Relaxed surfaces of Cu2ZnGeTe3S (Cm)

Miller indices refer to the conventional cell with roughly a = 8.3 Å, b = 8.4 Å, c = 7.1 Å, beta = 125.1°. A slab's termination, or an adsorbate's site, needn't be the most stable one. Unless it was free, the lattice is the bulk crystal's, which may come from another functional.

A (010) slab (6 Cu, 3 Ge, 3 S, 9 Te and 3 Zn atoms), relaxed in r2SCAN+rVV10:
24
Lattice="6.991 0 0 -2.3853 6.6505 0 0 0 26.5541" pbc="T T F"
Te 2.561 0.772 6.865
Cu 0.464 0.497 8.008
Te 1.464 3.963 8.894
Ge 1.14 6.57 9.038
S 5.733 0.755 9.23
Zn -0.791 2.973 9.622
Cu 6.934 0.026 10.983
Te 2.346 0.743 11.211
Te 4.53 4.137 11.201
Cu 2.077 3.292 11.303
Te 6.005 0.741 13.277
Ge -1.073 3.366 13.277
S 1.169 3.976 13.277
Zn 1.173 6.333 13.277
Te 2.346 0.743 15.344
Cu 2.077 3.292 15.251
Te 4.53 4.137 15.353
Cu 6.934 0.026 15.571
Zn -0.791 2.973 16.932
S 5.733 0.755 17.324
Ge 1.14 6.57 17.516
Te 1.464 3.963 17.66
Cu 0.464 0.497 18.546
Te 2.561 0.772 19.689

A (130) slab (10 Cu, 5 Ge, 5 S, 15 Te and 5 Zn atoms), relaxed in r2SCAN+rVV10 with the first 14 atoms held:
40
Lattice="6.991 0 0 -0.0824 10.7869 0 0 0 26.5642" pbc="T T F"
Cu 6.983 0.695 11.016
S 1.201 5.323 11.571
Ge 6.033 4.66 11.844
Te 0.004 9.235 12.19
Cu 4.598 8.576 12.693
Te 6.095 2.265 12.829
Zn 3.626 1.352 13.205
Te 4.692 6.153 13.44
Cu 2.295 5.331 13.546
S 3.504 9.96 14.102
Ge 1.345 9.297 14.374
Te 2.389 3.084 14.72
Cu -0.008 2.425 15.223
Te 1.407 6.901 15.36
Te 2.255 0.678 7.153
Te 1.497 3.413 7.593
Te 0.451 7.558 7.922
Cu 0.339 10.053 8.124
Zn 6.281 2.843 8.724
S 5.883 0.611 9.035
Cu 5.337 7.111 9.101
Ge 3.65 0.102 9.351
Te 4.696 4.697 9.588
Cu 2.213 3.952 10.041
Te 3.643 8.448 10.317
Zn 1.075 7.485 10.426
Te 2.367 1.61 10.999
Zn 5.868 6.073 15.754
Te -0.07 10.785 15.99
Cu 4.468 9.979 16.159
S 5.887 3.843 16.595
Ge 3.682 3.13 17.003
Te 4.669 7.733 17.37
Cu 2.24 6.843 17.844
Zn 1.603 10.245 17.87
Te 3.92 0.758 18.096
Cu 0.302 4.723 18.065
Te 2.605 4.515 18.899
Ge 6.685 6.902 18.968
S 1.332 8.443 19.233

A (20-1) slab (6 Cu, 3 Ge, 3 S, 9 Te and 3 Zn atoms), relaxed in r2SCAN+rVV10 with the first 8 atoms held:
24
Lattice="7.0623 0 0 -2.2934 6.6796 0 0 0 24.56" pbc="T T F"
Ge 0.245 4.868 11.175
Te 2.471 0.747 11.319
Te 4.865 4.1 11.319
Zn 4.972 1.492 11.44
Te 1.505 3.967 13.251
S 6.055 0.719 13.385
Cu 1.132 1.439 13.359
Cu 3.776 5.141 13.359
Te 2.395 0.881 7.039
Ge 4.97 1.493 6.951
Te 4.713 4.128 7.039
Zn -0.094 5.11 7.812
Te 6.098 0.689 9.233
Cu 1.362 1.762 9.218
Cu 3.544 4.82 9.218
S 1.374 4.061 9.306
Ge 4.963 1.499 15.292
Te 2.475 0.68 15.397
Te 4.93 4.118 15.397
Zn 0.434 4.732 15.64
Cu 1.097 1.971 17.008
Cu 3.261 5.002 17.008
Te 6.056 0.718 17.489
S 1.404 4.04 17.536

A (221) slab (12 Cu, 6 Ge, 6 S, 18 Te and 6 Zn atoms), relaxed in r2SCAN+rVV10 with the first 16 atoms held:
48
Lattice="5.762 0 0 0.257 16.2109 0 0 0 24.8085" pbc="T T F"
Cu 4.72 15.299 11.215
Te 2.89 1.072 11.368
Ge 4.256 3.241 11.375
S 2.98 5.124 11.421
Cu 4.274 6.973 11.437
Te 3.007 9.169 11.377
Te 3.015 13.408 11.466
Zn 4.572 11.254 11.551
Cu 1.669 5.162 13.258
Te 5.858 7.146 13.411
Ge 1.462 9.315 13.417
Te 5.975 15.243 13.42
Te 5.726 3.271 13.508
S 0.186 11.198 13.463
Cu 1.48 13.047 13.48
Zn 1.521 1.118 13.593
Te 2.76 1.236 6.98
Te 2.659 5.382 7.044
S 2.991 9.406 7.012
Te 2.95 13.399 7.096
Cu 3.828 3.348 7.754
Cu 3.968 11.201 7.779
Ge 3.655 7.564 8.003
Zn 4.292 15.504 7.968
Cu 1.923 9.209 9.029
Cu 1.498 0.897 9.183
Te 5.77 3.021 9.277
Te 0.189 11.155 9.282
Ge 1.561 13.385 9.266
Zn 1.601 5.064 9.445
Te 5.828 7.363 9.413
S 0.33 15.327 9.417
Te 3.124 13.125 15.438
S 2.912 1.193 15.508
Te 2.945 5.056 15.482
Cu 4.953 11.248 15.544
Ge 4.358 15.429 15.487
Zn 4.4 7.289 15.593
Te 2.964 9.462 15.57
Cu 4.396 2.932 15.705
Cu 1.177 1.127 16.854
Ge 0.914 5.215 17.021
Cu 0.965 9.031 17.045
Zn 1.043 13.047 17.02
S 5.733 7.138 17.542
Te 5.778 15.395 17.653
Te 5.737 3.051 17.914
Te 5.64 11.042 18.005

A (11-2) slab (8 Cu, 4 Ge, 4 S, 12 Te and 4 Zn atoms), relaxed in r2SCAN+rVV10 with the first 11 atoms held:
32
Lattice="5.762 0 0 -2.9604 10.417 0 0 0 26.4166" pbc="T T F"
Te -0.127 8.048 11.346
Cu -1.382 5.876 11.725
S -0.071 4.082 12.125
Zn 4.315 2.196 12.446
Te 5.685 0.024 12.929
Te 2.675 6.494 13.53
Cu 1.14 8.54 13.487
Ge 1.205 4.408 13.98
Te 2.75 2.436 14.525
Cu 1.495 0.264 14.904
S -0.155 8.887 15.304
Te 0.1 7.37 6.923
Ge 4.161 5.256 7.299
Cu -1.578 8.845 7.811
Te 0.191 3.41 7.879
Cu 4.789 1.464 8.867
S 2.693 9.814 8.987
Zn 1.385 7.776 9.176
Te 2.897 5.688 9.665
Cu 1.171 3.867 10.202
Te 2.769 1.818 10.288
Ge -1.637 10.085 10.773
Zn -1.587 7.047 15.706
Te -0.224 4.81 16.145
Te 5.496 0.889 16.713
Cu 3.878 2.921 16.78
Ge 1.126 9.143 17.257
Cu 1.791 4.86 17.617
Te 2.73 7.185 17.872
Zn 1.77 1.275 18.357
S 2.754 3.234 18.676
Te -0.301 9.495 19.324

A (110) slab (12 Cu, 6 Ge, 6 S, 18 Te and 6 Zn atoms), relaxed in r2SCAN+rVV10 with the first 22 atoms held:
48
Lattice="6.991 0 0 -2.3853 10.5636 0 0 0 29.7613" pbc="T T F"
Te 6.095 3.667 11.53
Te 1.407 8.949 11.53
Zn 3.626 3.046 12.297
Zn -1.062 8.328 12.297
Te 0.086 0.011 12.797
Te 2.389 5.292 12.797
Cu -0.008 4.955 13.554
Cu 2.295 10.237 13.554
S 3.587 1.562 14.128
S -1.102 6.844 14.128
Ge 1.427 1.111 14.685
Ge 3.73 6.393 14.685
Te 0.086 3.186 15.37
Te 2.389 8.467 15.37
Cu 4.681 2.515 15.857
Cu -0.008 7.797 15.857
Te 3.792 4.762 16.697
Te -0.896 10.044 16.697
Zn 1.324 4.141 17.464
Zn 3.626 9.422 17.464
Te 4.775 1.105 17.964
Te 0.086 6.387 17.964
Te 0.233 9.718 7.211
Te 4.926 4.485 7.421
Zn 5.633 2.362 8.461
Cu -1.788 9.381 8.599
Cu 2.766 4.214 8.779
S 1.316 5.864 8.85
S 5.92 0.253 8.992
Ge 1.233 10.442 9.381
Ge -0.758 5.425 9.515
Te 2.436 2.122 10.13
Te 4.733 7.462 10.143
Cu 0 1.447 10.628
Cu 2.345 6.7 10.652
Cu 4.701 5.977 18.822
Cu 2.424 0.495 18.9
S 1.46 2.567 19.186
S 3.564 7.911 19.226
Ge 6.235 2.512 19.832
Ge 1.429 7.318 19.983
Cu 2.449 3.962 20.516
Cu 4.286 9.489 20.544
Zn 4.244 0.266 20.611
Te 4.834 4.468 20.846
Te -0.13 9.28 20.859
Te 6.252 0.925 21.964
Te 1.706 5.846 22

A (111) slab (8 Cu, 4 Ge, 4 S, 12 Te and 4 Zn atoms), relaxed in r2SCAN+rVV10 with the first 11 atoms held:
32
Lattice="5.762 0 0 -2.7109 10.3405 0 0 0 26.527" pbc="T T F"
S 3.063 9.592 11.184
Cu 1.306 1.061 11.565
Te 0.039 3.226 11.94
Zn 1.604 5.236 12.522
Te 0.047 7.364 12.864
Cu 1.752 9.267 12.992
Te 2.89 0.841 13.535
Ge 4.256 2.966 13.969
S 2.98 4.803 14.386
Cu -1.488 6.612 14.767
Te 3.007 8.777 15.142
Te 5.562 0.29 7.002
S 0.072 4.19 7.756
Ge 0.856 2.198 8.176
Te -0.067 8.082 8.512
Cu 1.007 5.835 8.835
Zn 1.69 9.877 9.236
Te 2.896 1.84 9.687
Cu 4.716 3.735 9.663
Te 2.997 5.585 10.298
Ge -1.387 7.762 10.703
Zn 1.456 0.512 15.698
Te 0.053 2.706 16.082
Cu 2.002 4.477 16.458
Te 0.122 6.321 16.725
Ge 1.342 8.602 17.155
S 2.925 0.25 17.535
Cu 3.873 2.261 17.569
Zn 3.801 6.033 18.286
Cu -1.373 9.652 18.588
Te 2.619 3.897 18.891
Te 2.657 8.181 19.381

A (11-1) slab (6 Cu, 3 Ge, 3 S, 9 Te and 3 Zn atoms), relaxed in r2SCAN+rVV10 with the first 8 atoms held:
24
Lattice="5.762 0 0 -2.8773 6.4496 0 0 0 28.6909" pbc="T T F"
Cu 1.223 2.029 12.264
Te 2.807 3.958 12.715
Zn 1.437 6.086 13.366
S -0.071 1.436 14.016
Cu -1.382 3.194 14.552
Te -0.127 5.271 15.293
Ge 1.205 0.805 15.79
Te 2.675 2.842 16.427
Te 3.076 1.421 6.925
Cu -1.467 6.416 7.891
Zn 2.017 3.136 8.439
S 2.809 5.3 8.954
Cu 4.21 0.689 9.126
Te -0.04 2.611 10.046
Ge -1.523 4.683 10.667
Te 2.828 0.293 11.282
Cu 1.086 4.631 17.512
Te 5.633 0.128 17.887
Zn 4.138 2.153 18.553
S -0.511 4.173 19.094
Ge 1.536 3.66 19.932
Cu -1.531 6.047 19.907
Te 3.052 1.274 20.76
Te 2.171 5.674 21.465

A (20-1) slab (6 Cu, 3 Ge, 3 S, 9 Te and 3 Zn atoms), relaxed in r2SCAN+rVV10 with the first 8 atoms held:
24
Lattice="7.0623 0 0 -2.2934 6.6796 0 0 0 24.5827" pbc="T T F"
Te 1.431 4.02 11.175
S 5.981 0.772 11.309
Cu 1.058 1.492 11.282
Cu 3.702 5.194 11.282
Ge 4.885 1.554 13.142
Te 2.444 0.787 13.287
Te 4.818 4.113 13.287
Zn 0.258 4.858 13.408
Te 5.989 0.766 6.912
S 1.262 4.141 7.242
Cu 0.936 2.002 7.591
Cu 3.179 5.145 7.591
Ge 0.187 4.909 9.034
Te 2.422 0.823 9.211
Zn 5.03 1.451 9.209
Te 4.777 4.122 9.211
Te 6.144 0.656 15.258
S 1.332 4.091 15.299
Cu 1.411 1.827 15.437
Cu 3.499 4.751 15.437
Zn 4.417 1.889 16.82
Ge 0.486 4.695 17.472
Te 2.29 0.71 17.567
Te 4.841 4.283 17.567

A (111) slab (8 Cu, 4 Ge, 4 S, 12 Te and 4 Zn atoms), relaxed in r2SCAN+rVV10 with the first 12 atoms held:
32
Lattice="5.762 0 0 -2.7109 10.3405 0 0 0 26.6943" pbc="T T F"
Te 0.047 7.364 11.257
Cu 1.752 9.267 11.385
Te 2.89 0.841 11.927
Ge 4.256 2.966 12.361
S 2.98 4.803 12.778
Cu -1.488 6.612 13.16
Te 3.007 8.777 13.535
Zn 1.521 0.446 14.117
Te -0.036 2.574 14.459
Cu 1.669 4.477 14.587
Te 0.096 6.392 15.129
Ge 1.462 8.517 15.564
Te 0.091 8.083 7.054
Te 2.732 1.75 7.641
Zn 1.329 10.001 8.265
Te 2.774 5.721 8.478
Cu 3.963 3.567 8.778
Ge -1.402 7.706 9.07
S 3.148 9.631 9.647
Cu 1.488 1.098 9.765
Te 0.101 3.213 10.305
Zn 1.666 5.293 10.814
S 2.925 0.111 15.99
Cu 4.234 1.926 16.473
Te 2.773 3.97 16.822
Zn -1.314 5.891 17.333
Cu 1.232 0.107 17.391
Te 3.025 8.186 17.664
Te -0.2 1.69 18.642
Cu 1.249 6.977 18.768
Ge 1.378 3.76 19.175
S -0.196 5.526 19.306

A (130) slab (20 Cu, 10 Ge, 10 S, 30 Te and 10 Zn atoms), relaxed in r2SCAN+rVV10 with the first 26 atoms held:
80
Lattice="10.7872 0 0 0.1068 13.9817 0 0 0 26.9103" pbc="T T F"
S 5.367 5.749 11.571
S 5.421 12.74 11.571
Ge 4.668 0.922 11.844
Ge 4.721 7.913 11.844
Te 9.288 6.916 12.19
Te 9.341 13.907 12.19
Cu 8.594 2.327 12.693
Cu 8.647 9.318 12.693
Te 2.272 0.879 12.829
Te 2.325 7.869 12.829
Zn 1.377 3.354 13.205
Zn 1.431 10.345 13.205
Te 6.17 2.252 13.44
Te 6.224 9.243 13.44
Cu 5.367 4.655 13.546
Cu 5.42 11.646 13.546
S 9.986 3.411 14.102
S 10.039 10.402 14.102
Ge 9.34 5.575 14.374
Ge 9.393 12.566 14.374
Te 3.119 4.578 14.72
Te 3.173 11.569 14.72
Cu 2.479 6.98 15.223
Cu 2.532 13.971 15.223
Te 6.944 5.531 15.36
Te 6.997 12.522 15.36
Te 0.78 4.717 7.111
Te 3.495 5.517 7.587
Te 4.487 12.638 7.676
Te 7.28 13.396 7.922
Te 7.638 6.464 7.951
Cu 10.148 6.528 8.12
Zn 3.044 0.551 8.744
Zn 2.811 7.69 8.759
Ge 10.863 10.469 8.845
S 0.753 1.002 8.918
S 0.613 8.123 9.044
Cu 7.122 1.541 9.137
Cu 7.149 8.582 9.127
Ge 0.306 3.262 9.268
Cu 9.319 0.555 9.563
Te 4.763 2.339 9.633
Te 4.724 9.234 9.601
Cu 3.983 4.808 10.027
Cu 4.015 11.784 10.026
Te 8.618 3.209 10.236
Te 8.571 10.256 10.318
Zn 7.476 5.993 10.447
Zn 7.564 12.675 10.52
Te 1.616 11.501 10.824
Cu 0.803 13.914 10.942
Te 1.651 4.621 10.997
Cu 0.754 7.009 10.991
Zn 6.161 1.066 15.774
Zn 6.121 8.087 15.754
Te 10.778 0.006 15.892
Te 0.06 6.948 16.046
Cu 9.892 2.39 16.117
Cu 10.094 9.468 16.187
S 3.894 1.065 16.55
S 3.896 8.102 16.611
Ge 3.249 3.221 16.934
Ge 3.232 10.341 17.034
Te 7.802 9.247 17.393
Te 7.728 2.201 17.49
Cu 6.874 4.673 17.838
Te 0.771 3.061 17.934
Zn 10.045 5.417 17.933
Cu 7.046 11.735 17.884
Cu 4.698 6.64 18.058
Te 0.853 10.251 18.078
Zn 10.835 12.807 18.232
Cu 3.322 13.826 18.277
Te 4.647 11.717 18.742
Te 4.522 4.333 18.884
Ge 6.861 7.277 18.961
Ge 7 0.052 19.193
S 8.735 12.511 19.2
S 8.355 5.589 19.362
Te 1.307 0.706 19.576

A (11-2) slab (16 Cu, 8 Ge, 8 S, 24 Te and 8 Zn atoms), relaxed in r2SCAN+rVV10 with the first 24 atoms held:
64
Lattice="10.8295 0 0 3.1503 11.085 0 0 0 26.9748" pbc="T T F"
Te 6.229 1.302 11.512
Te 7.804 6.844 11.512
Te 2.445 2.428 12.113
Cu 4.833 3.345 12.071
Te 4.02 7.97 12.113
Cu 6.408 8.888 12.071
Ge 11.67 4.412 12.563
Ge 13.246 9.954 12.563
Te 9.352 3.465 13.108
Te 10.927 9.007 13.108
Cu 7.605 5.266 13.487
Cu 9.18 10.808 13.487
S 5.521 4.495 13.887
S 7.096 10.038 13.887
Zn 2.508 0.792 14.208
Zn 4.083 6.334 14.208
Te 0.044 0.068 14.691
Te 1.619 5.611 14.691
Cu 9.478 2.112 15.249
Cu 11.053 7.654 15.249
Te 7.09 1.194 15.292
Te 8.665 6.737 15.292
Ge 5.486 3.178 15.742
Ge 7.061 8.721 15.742
S 6.926 6.778 7.547
S 5.407 1.425 7.586
Te 2.98 7.925 7.774
Te 1.307 2.493 7.877
Cu 8.717 7.835 7.991
Zn 3.771 2.785 8.347
Zn 5.402 8.348 8.34
Te 8.683 3.553 8.727
Te 10.412 9.319 8.842
Cu 12.987 9.717 9.241
Ge 5.436 0.105 9.309
Cu 11.031 4.263 9.273
Ge 7.044 5.463 9.396
Te 6.202 10.282 9.934
Te 4.595 4.742 9.953
Cu 1.418 1.197 10.059
Cu 2.978 6.769 10.059
S 10.224 0.235 10.688
S 11.789 5.787 10.668
Zn 8.702 2.072 10.911
Zn 10.283 7.611 10.93
Te 3.066 2.309 16.315
Te 4.656 7.735 16.403
Cu 2.837 9.625 16.734
Cu 1.416 4.209 16.806
S 10.189 3.335 16.959
S 11.57 8.858 17.107
Zn 9.043 5.283 17.492
Zn 10.357 10.839 17.492
Te 6.538 4.26 17.944
Te 7.787 10.05 17.9
Cu 2.633 0.481 17.95
Cu 4.609 5.845 18.001
Te 2.313 5.491 18.803
Te 3.535 11.039 18.777
Cu 8.22 7.981 19.045
Ge 10.208 2.43 19.153
Te 7.477 1.73 19.289
Ge 11.829 7.795 19.301
Te 9.588 6.195 19.85

A (221) slab (24 Cu, 12 Ge, 12 S, 36 Te and 12 Zn atoms), relaxed in r2SCAN+rVV10 with the first 40 atoms held:
96
Lattice="11.524 0 0 0.257 16.2109 0 0 0 26.5158" pbc="T T F"
Cu 4.72 15.299 11.215
Cu 10.482 15.299 11.215
Te 2.89 1.072 11.368
Te 8.652 1.072 11.368
Ge 4.256 3.241 11.375
Ge 10.018 3.241 11.375
S 2.98 5.124 11.421
S 8.742 5.124 11.421
Cu 4.274 6.973 11.437
Cu 10.036 6.973 11.437
Te 3.007 9.169 11.377
Te 8.769 9.169 11.377
Te 3.015 13.408 11.466
Te 8.777 13.408 11.466
Zn 4.572 11.254 11.551
Zn 10.334 11.254 11.551
Cu 1.669 5.162 13.258
Cu 7.431 5.162 13.258
Te 5.858 7.146 13.411
Te 11.62 7.146 13.411
Ge 1.462 9.315 13.417
Ge 7.224 9.315 13.417
Te 5.975 15.243 13.42
Te 11.737 15.243 13.42
Te 5.726 3.271 13.508
Te 11.488 3.271 13.508
S 0.186 11.198 13.463
S 5.948 11.198 13.463
Cu 1.48 13.047 13.48
Cu 7.242 13.047 13.48
Zn 1.521 1.118 13.593
Zn 7.283 1.118 13.593
Cu 4.637 11.236 15.301
Cu 10.399 11.236 15.301
Te 2.924 5.106 15.462
Te 8.686 5.106 15.462
Te 3.064 13.22 15.454
Te 8.826 13.22 15.454
Ge 4.43 15.39 15.46
Ge 10.192 15.39 15.46
Te 2.752 1.247 7.022
S 2.997 9.407 7.025
S 8.76 9.424 7.041
Te 2.634 5.401 7.063
Te 8.648 5.352 7.144
Te 2.967 13.417 7.106
Te 8.722 13.439 7.09
Te 8.881 1.466 7.298
Cu 3.821 3.371 7.75
Cu 3.972 11.211 7.775
Cu 9.74 11.234 7.767
Ge 9.478 7.564 7.946
Ge 3.685 7.559 7.985
Zn 4.301 15.523 7.986
Zn 10.088 15.467 8.011
Cu 1.929 9.231 9.03
Cu 7.679 9.22 9.033
Cu 7.295 0.927 9.171
Cu 1.447 1.011 9.237
Te 11.378 3.012 9.169
Te 5.775 3.054 9.259
Te 0.192 11.172 9.278
Te 5.955 11.168 9.277
Ge 1.569 13.392 9.27
Ge 7.324 13.398 9.267
Zn 7.424 5.066 9.42
Te 5.839 7.358 9.405
Te 11.59 7.403 9.427
S 6.118 15.363 9.425
Zn 1.524 5.019 9.451
S 0.37 15.342 9.452
S 2.948 1.163 15.47
S 8.697 1.186 15.485
Zn 4.519 7.182 15.643
Te 8.716 9.296 15.575
Te 2.959 9.355 15.56
Cu 4.351 2.978 15.692
Cu 10.112 2.996 15.71
Zn 10.373 7.065 15.747
Cu 1.221 1.208 16.829
Cu 6.907 1.209 16.78
Cu 6.664 9.001 17.023
Cu 1.009 8.977 17.087
Zn 1.029 13.161 17.081
Zn 6.795 13.16 17.085
S 5.738 7.055 17.617
S 0.117 7.066 17.662
Te 11.356 11.072 17.747
Te 5.772 15.491 17.666
Te 11.549 15.495 17.657
Te 0.06 3.199 17.795
Ge 1.649 5.323 17.829
Cu 4.139 5.387 17.804
Te 5.557 11.098 17.774
Te 5.732 3.234 17.851
Ge 7.443 5.354 17.871

A (130) slab (14 Cu, 7 Ge, 7 S, 21 Te and 7 Zn atoms), relaxed in r2SCAN+rVV10 with the first 20 atoms held:
56
Lattice="6.991 0 0 -0.0824 10.7869 0 0 0 31.6244" pbc="T T F"
Te 6.095 2.265 12.829
Zn 3.626 1.352 13.205
Te 4.692 6.153 13.44
Cu 2.295 5.331 13.546
S 3.504 9.96 14.102
Ge 1.345 9.297 14.374
Te 2.389 3.084 14.72
Cu -0.008 2.425 15.223
Te 1.407 6.901 15.36
Zn 5.929 5.988 15.735
Te 0.086 0.003 15.97
Cu 4.598 9.967 16.076
S 5.889 3.809 16.632
Ge 3.73 3.146 16.904
Te 4.692 7.721 17.25
Cu 2.295 7.062 17.753
Te 3.792 0.751 17.89
Zn 1.241 10.625 18.265
Te 2.389 4.639 18.5
Cu -0.008 3.817 18.606
Te 2.279 0.661 7.127
Te 1.539 3.399 7.55
Te 0.465 7.567 7.855
Cu 0.345 10.057 8.092
Zn 6.325 2.85 8.696
S 5.901 0.623 9.007
Cu 5.367 7.124 9.066
Ge 3.671 0.109 9.331
Te 4.736 4.704 9.553
Cu 2.27 3.931 9.988
Zn 1.115 7.484 10.349
Te 3.668 8.452 10.287
Cu -0.002 0.7 10.993
Te 2.379 1.604 10.985
S 1.274 5.338 11.476
Ge 6.075 4.686 11.808
Te 0.015 9.202 12.124
Cu 4.598 8.591 12.68
S 1.271 8.448 19.211
Ge 6.067 7.772 19.454
Te 0.118 1.572 19.861
Cu 4.709 0.909 20.303
Te 6.077 5.334 20.46
Zn 3.539 4.528 20.821
Te 4.655 9.265 21.071
Cu 2.215 8.447 21.272
S 3.608 2.313 21.69
Ge 1.418 1.592 22.133
Te 2.368 6.188 22.455
Cu 6.933 5.293 22.932
Zn 6.318 8.711 22.958
Cu 5.029 3.19 23.149
Te 1.569 10 23.212
Te 0.329 2.978 24.02
Ge 4.391 5.36 24.053
S 6.024 6.906 24.314
